Relaxed structures: SrZrO3/PbHfO3 on NdScO3(001)

Each layer is strained to the substrate's lattice, and an alloy is one ordered cell. In a superlattice, the layers' middles were held while the interfaces relaxed.

A superlattice of the two layers (Hf11O72Pb11Sr13Zr13), relaxed in r2SCAN:
120
Lattice="5.683 0 0 0 5.683 0 0 -0.1365 50.2876" pbc="T T T"
O 3.947 1.1 0.147
O 4.582 3.952 0.163
Pb 2.784 0.07 2.111
O 2.583 2.747 2.117
Pb 0.055 2.869 2.122
O 0.251 5.669 2.102
O 4.555 1.687 4.087
O 3.973 4.524 4.068
Hf 2.837 2.821 4.208
Hf 0.005 5.661 4.2
O 1.728 1.087 4.345
O 1.112 3.928 4.319
O 3.048 2.815 6.31
Pb 5.624 2.812 6.311
Pb 2.905 5.641 6.315
O 5.475 5.63 6.307
O 1.12 1.672 8.3
O 1.722 4.513 8.3
Hf 2.841 2.792 8.41
Hf 0 5.633 8.41
O 3.961 1.071 8.521
O 4.563 3.912 8.521
Pb 0.06 2.779 10.513
O 2.637 2.779 10.513
O 0.205 5.621 10.513
Pb 2.781 5.621 10.513
O 4.563 1.647 12.505
O 3.961 4.488 12.505
Hf 2.841 2.767 12.615
Hf 0 5.609 12.615
O 1.722 1.046 12.726
O 1.12 3.887 12.726
O 3.046 2.755 14.718
Pb 5.623 2.755 14.718
Pb 2.902 5.596 14.718
O 5.478 5.596 14.718
O 1.123 1.623 16.749
O 1.723 4.465 16.668
Hf 2.844 2.746 16.818
Hf 0.003 5.586 16.819
O 4.575 3.855 16.903
O 3.972 1.031 16.953
Pb 0.06 2.779 18.883
O 2.632 2.855 18.916
O 0.203 5.454 18.918
Pb 2.782 5.528 18.956
O 4.555 1.602 20.846
Hf 2.84 2.721 21.021
O 3.946 4.46 20.973
Hf 5.671 5.562 21.022
O 1.714 1.009 21.108
O 1.16 3.889 21.23
O 5.449 0.01 23.104
O 3.08 2.619 23.108
Pb 5.603 2.615 23.112
Sr 2.852 5.568 23.086
O 1.752 4.463 25
O 1.078 1.609 25.088
Zr 2.809 2.682 25.228
Zr 0.007 5.509 25.221
O 3.957 0.986 25.445
O 4.529 3.84 25.46
Sr 5.653 2.531 27.309
O 2.507 2.796 27.311
Sr 2.848 5.387 27.297
O 0.318 5.605 27.307
O 3.971 0.993 29.122
O 4.548 3.829 29.14
Zr 2.84 2.704 29.403
Zr 5.673 5.54 29.401
O 1.133 1.562 29.66
O 1.699 4.405 29.674
Sr 2.818 0.026 31.485
O 3.196 2.611 31.487
Sr 0.019 2.866 31.483
O 5.321 5.459 31.487
O 1.14 1.565 33.293
O 1.701 4.406 33.293
Zr 2.841 2.705 33.574
Zr 0 5.547 33.574
O 3.982 1.004 33.855
O 4.543 3.845 33.855
O 0.36 -0.048 35.663
Sr 5.661 2.54 35.663
O 2.481 2.793 35.663
Sr 2.863 5.382 35.663
O 3.982 1.004 37.471
O 4.543 3.845 37.471
Zr 2.841 2.705 37.753
Zr 0 5.547 37.753
O 1.14 1.565 38.034
O 1.701 4.406 38.034
Sr 2.82 0.028 39.842
O 3.202 2.617 39.842
Sr 0.022 2.87 39.842
O 5.323 5.458 39.842
O 1.14 1.566 41.65
O 1.701 4.408 41.651
Zr 2.842 2.707 41.929
Zr 5.682 5.548 41.93
O 3.979 1.003 42.209
O 4.545 3.844 42.209
O 0.353 -0.046 44.02
Sr 5.663 2.545 44.022
O 2.487 2.794 44.017
Sr 2.86 5.388 44.023
O 3.976 1.003 45.845
O 4.546 3.845 45.84
Zr 2.837 2.709 46.104
Zr 0.002 5.549 46.108
O 1.131 1.577 46.373
O 1.709 4.419 46.371
Sr 2.819 0.027 48.205
O 3.166 2.635 48.196
Sr 0.017 2.865 48.205
O 5.361 5.469 48.205
O 1.156 1.538 50.021
O 1.673 4.39 50.034
Hf 5.665 -0.112 50.272
Zr 2.857 2.734 50.275
